Crystal record: Ti2IrAl3 (Cmmm)

This crystal was built from Ti2PtAl3 (Cmmm; itself a constructed crystal) by replacing Pt by Ir.

Method
We optimised the atoms and lattice with plane-wave r2SCAN in VASP, keeping the symmetry. We then ran LDA (VASP) on the result. For comparison we relaxed it with PBEsol (Quantum ESPRESSO) and the machine-learned potential MACE-MPA-0.

Computing times, on virtual CPUs of a shared Intel Xeon server
Method | k-points | One run
r2SCAN (VASP) | 11×11×10 | not given
PBEsol (Quantum ESPRESSO) | 11×11×10 | 2.1 min on 8 CPUs
LDA (VASP) | 11×11×10 | not given
MACE-MPA-0 | n/a | under 1 s on 1 CPU
PBEsol+DMFT (w2dynamics) | 10×10×10 | not given
One run is the wall time to compute the 6-atom cell from scratch, at fixed geometry with those k-points, plus any analysis of its bands, orbitals and charges, which differs between methods. DMFT's k-points and times are for primitive cells, which can have fewer atoms, and one run covers its bands and all the iterations of its loop.

The density of states is a broadened average over interpolated bands, and can be 20% or more from the value at the Fermi level itself.

Structure
{"space_group": "Cmmm (No. 65)", "abc_angstrom": [3.896, 11.963, 3.899], "angles": [90, 90, 90], "sites": [["Al", "2a", 0, 0, 0], ["Al", "4j", 0, 0.1598, 0.5], ["Ti", "4i", 0, 0.3377, 0], ["Ir", "2c", 0, 0.5, 0.5]]}

Stability
At 0 K, MACE-MPA-0 finds no imaginary vibration in a supercell of 48 atoms.

Properties
Formation energy (eV/atom): r2SCAN gives −0.673, PBEsol gives −0.603, MACE-MPA-0 gives −0.606
Volume per atom (Å³): r2SCAN gives 15.14, PBEsol gives 14.94, MACE-MPA-0 gives 15.30
Bulk modulus (GPa): MACE-MPA-0 gives 153
Density of states at E_F (states/eV per atom): r2SCAN gives 0.61, PBEsol gives 0.66, LDA gives 0.68

It has no band gap in r2SCAN, and the states at the Fermi level are mainly Ti d. Dynamical mean-field theory (PBEsol+DMFT in w2dynamics; U = 3.7 eV and J = 0.57 eV on Ti d) describes the paramagnet at 600 K. Such results depend on U and J. The paramagnet is a Fermi liquid. It has a mass enhancement of 1.2 and no large unscreened d moment.